Relaxed structures: P63/mmc Re(10-11) on I41/a CaWO4(001)

6 cells of Re(10-11) on 3 of CaWO4(001), with [2-1-1-3] along [100]; the film is strained by +2.0% and −3.7% in the plane and +1.2% along its normal. The learned potential PET-MAD placed the film on the substrate, for up to three pairs of terminations. DFT then relaxed up to 6 Å on each side of the interface, with the rest of the substrate held and the rest of the film rigid, and the same atoms of each slab alone.

The interface (Ca21O84Re72W21), relaxed in r2SCAN+rVV10:
198
Lattice="5.2217 0 0 0 15.6651 0 0 0 44.8" pbc="T T F"
O 4.329 1.166 6.709
O 0.888 4.069 6.709
O 4.329 6.388 6.709
O 0.888 9.291 6.709
O 4.329 11.61 6.709
O 0.888 14.512 6.709
W 5.217 0.004 7.694
Ca 2.607 2.612 7.718
W 5.217 5.226 7.694
Ca 2.607 7.833 7.718
W 5.217 10.448 7.694
Ca 2.607 13.055 7.718
O 1.287 0.911 8.596
O 3.929 4.314 8.593
O 1.287 6.133 8.596
O 3.929 9.536 8.593
O 1.287 11.355 8.596
O 3.929 14.757 8.593
O 3.968 1.751 9.507
O 1.252 3.473 9.51
O 3.968 6.973 9.507
O 1.252 8.695 9.51
O 3.968 12.194 9.507
O 1.252 13.916 9.51
Ca 2.609 0.001 10.448
Ca 2.609 5.222 10.448
Ca 2.609 10.444 10.448
W 5.221 2.611 10.456
W 5.221 7.832 10.456
W 5.221 13.054 10.456
O 0.816 1.363 11.435
O 4.404 3.86 11.436
O 0.816 6.584 11.435
O 4.404 9.082 11.436
O 0.816 11.806 11.435
O 4.404 14.303 11.436
O 3.429 1.351 12.321
O 1.793 3.871 12.321
O 3.429 6.573 12.321
O 1.793 9.092 12.321
O 3.429 11.795 12.321
O 1.793 14.314 12.321
Ca 0 0 13.299
W 2.611 2.611 13.299
Ca 0 5.222 13.299
W 2.611 7.833 13.299
Ca 0 10.443 13.299
W 2.611 13.054 13.299
O 1.351 1.793 14.277
O 3.87 3.429 14.277
O 1.351 7.014 14.277
O 3.87 8.651 14.277
O 1.351 12.236 14.277
O 3.87 13.872 14.277
O 3.87 0.818 15.135
O 1.351 4.404 15.135
O 3.87 6.04 15.135
O 1.351 9.625 15.135
O 3.87 11.262 15.135
O 1.351 14.847 15.135
W 2.611 0 16.113
Ca 0 2.611 16.113
W 2.611 5.222 16.113
Ca 0 7.833 16.113
W 2.611 10.443 16.113
Ca 0 13.054 16.113
O 1.793 1.26 17.091
O 3.429 3.962 17.091
O 1.793 6.481 17.091
O 3.429 9.184 17.091
O 1.793 11.703 17.091
O 3.429 14.406 17.091
O 4.404 1.26 17.95
O 0.818 3.962 17.95
O 4.404 6.481 17.95
O 0.818 9.184 17.95
O 4.404 11.703 17.95
O 0.818 14.406 17.95
W 0 0 18.928
Ca 2.611 2.611 18.928
W 0 5.222 18.928
Ca 2.611 7.833 18.928
W 0 10.443 18.928
Ca 2.611 13.054 18.928
O 1.26 0.818 19.906
O 3.962 4.404 19.906
O 1.26 6.04 19.906
O 3.962 9.625 19.906
O 1.26 11.262 19.906
O 3.962 14.847 19.906
O 3.925 1.757 20.734
O 3.944 6.981 20.724
O 3.942 12.214 20.734
O 1.313 3.418 20.755
O 1.294 8.694 20.833
O 1.313 13.855 20.801
W 0.004 2.578 21.656
W 5.19 7.832 21.69
Ca 2.668 10.522 21.744
W 0.024 12.99 21.698
Ca 2.614 5.195 21.795
Ca 2.604 15.646 21.832
O 4.411 3.841 22.584
O 0.764 11.662 22.622
O 0.722 1.288 22.662
O 0.817 6.659 22.715
O 4.376 9.082 22.672
O 4.42 14.199 22.705
O 3.411 6.401 23.652
O 1.697 3.706 23.785
O 1.841 14.322 23.779
O 3.281 1.191 23.893
O 3.359 11.705 23.928
Ca 0.029 5.195 24.388
Ca 5.168 15.603 24.407
Ca 5.145 10.342 24.52
W 2.559 13.058 24.846
W 2.506 2.52 24.85
W 2.915 7.508 25.028
O 1.916 9.093 25.13
O 4.053 3.489 25.177
O 0.97 12.166 25.29
O 4.53 8.351 25.393
O 1.069 1.527 25.686
O 4.018 13.987 25.686
O 1.468 6.389 25.772
Re 3.621 3.79 27.125
Re 1.944 9.342 27.193
Re 1.077 11.705 27.245
Re 4.81 1.424 27.333
Re 3.155 6.379 27.289
Re 0.393 14.498 27.319
Re 2.812 13.789 27.439
Re 2.148 0.879 27.544
Re 0.388 5.992 27.504
Re 4.652 8.645 27.461
Re 1.188 3.506 27.688
Re 3.732 11.175 27.699
Re 1.37 7.631 29.272
Re 4.832 12.87 29.308
Re 3.992 15.486 29.302
Re 3.142 2.44 29.413
Re 2.212 5.037 29.434
Re 0.498 10.228 29.393
Re 0.526 1.746 29.649
Re 4.804 4.394 29.63
Re 4.03 7.042 29.631
Re 3.112 9.577 29.649
Re 2.219 12.234 29.628
Re 1.434 14.833 29.611
Re 2.514 0.814 31.494
Re 1.628 3.447 31.496
Re 0.731 6.067 31.475
Re 5.102 8.662 31.489
Re 4.226 11.281 31.468
Re 3.367 13.879 31.478
Re 5.118 0.192 31.775
Re 4.259 2.81 31.796
Re 3.376 5.422 31.794
Re 2.492 8.015 31.785
Re 1.636 10.642 31.797
Re 0.756 13.253 31.775
Re 0.948 1.855 33.587
Re 0.078 4.465 33.587
Re 4.429 7.076 33.587
Re 3.559 9.687 33.587
Re 2.689 12.298 33.587
Re 1.819 14.909 33.587
Re 3.593 1.191 33.923
Re 2.722 3.801 33.923
Re 1.852 6.412 33.923
Re 0.982 9.023 33.923
Re 0.111 11.634 33.923
Re 4.463 14.245 33.923
Re 0.355 0.241 35.775
Re 4.706 2.852 35.775
Re 3.836 5.463 35.775
Re 2.966 8.073 35.775
Re 2.095 10.684 35.775
Re 1.225 13.295 35.775
Re 2.109 2.197 36.04
Re 1.239 4.808 36.04
Re 0.368 7.419 36.04
Re 4.72 10.03 36.04
Re 3.85 12.64 36.04
Re 2.979 15.251 36.04
Re 4.066 1.192 37.827
Re 3.195 3.803 37.827
Re 2.325 6.413 37.827
Re 1.455 9.024 37.827
Re 0.584 11.635 37.827
Re 4.936 14.246 37.827
Re 1.464 0.708 38.083
Re 0.594 3.319 38.083
Re 4.946 5.93 38.083
Re 4.075 8.541 38.083
Re 3.205 11.151 38.083
Re 2.335 13.762 38.083

The strained slab of P63/mmc Re(10-11) alone (Re72), relaxed in r2SCAN+rVV10:
72
Lattice="5.2217 0 0 0 15.6651 0 0 0 24" pbc="T T F"
Re 4.699 1.142 6.601
Re 3.809 3.745 6.599
Re 2.961 6.366 6.601
Re 2.066 8.968 6.599
Re 1.22 11.586 6.601
Re 0.328 14.19 6.599
Re 2.086 0.693 6.856
Re 1.21 3.314 6.852
Re 0.348 5.913 6.855
Re 4.688 8.535 6.853
Re 3.83 11.137 6.855
Re 2.95 13.756 6.853
Re 3.159 2.263 8.684
Re 2.289 4.876 8.684
Re 1.42 7.485 8.683
Re 0.548 10.098 8.684
Re 4.9 12.707 8.684
Re 4.029 15.319 8.684
Re 0.545 1.602 8.91
Re 4.895 4.212 8.909
Re 4.026 6.823 8.91
Re 3.155 9.434 8.909
Re 2.285 12.045 8.91
Re 1.414 14.656 8.909
Re 2.536 0.658 10.785
Re 1.667 3.27 10.785
Re 0.795 5.88 10.784
Re 5.148 8.492 10.784
Re 4.276 11.102 10.784
Re 3.407 13.714 10.785
Re 5.167 0.018 11.086
Re 4.298 2.629 11.087
Re 3.427 5.24 11.087
Re 2.557 7.851 11.086
Re 1.685 10.462 11.086
Re 0.817 13.072 11.087
Re 1.002 1.69 12.889
Re 0.132 4.301 12.889
Re 4.483 6.912 12.889
Re 3.613 9.522 12.889
Re 2.743 12.133 12.889
Re 1.872 14.744 12.889
Re 3.646 1.026 13.225
Re 2.776 3.637 13.225
Re 1.906 6.248 13.225
Re 1.036 8.858 13.225
Re 0.165 11.469 13.225
Re 4.517 14.08 13.225
Re 0.409 0.076 15.077
Re 4.76 2.687 15.077
Re 3.89 5.298 15.077
Re 3.02 7.909 15.077
Re 2.149 10.52 15.077
Re 1.279 13.13 15.077
Re 2.163 2.032 15.342
Re 1.293 4.643 15.342
Re 0.422 7.254 15.342
Re 4.774 9.865 15.342
Re 3.903 12.476 15.342
Re 3.033 15.086 15.342
Re 4.119 1.027 17.128
Re 3.249 3.638 17.128
Re 2.379 6.249 17.128
Re 1.509 8.86 17.128
Re 0.638 11.47 17.128
Re 4.99 14.081 17.128
Re 1.518 0.543 17.385
Re 0.648 3.154 17.385
Re 4.999 5.765 17.385
Re 4.129 8.376 17.385
Re 3.259 10.987 17.385
Re 2.389 13.598 17.385
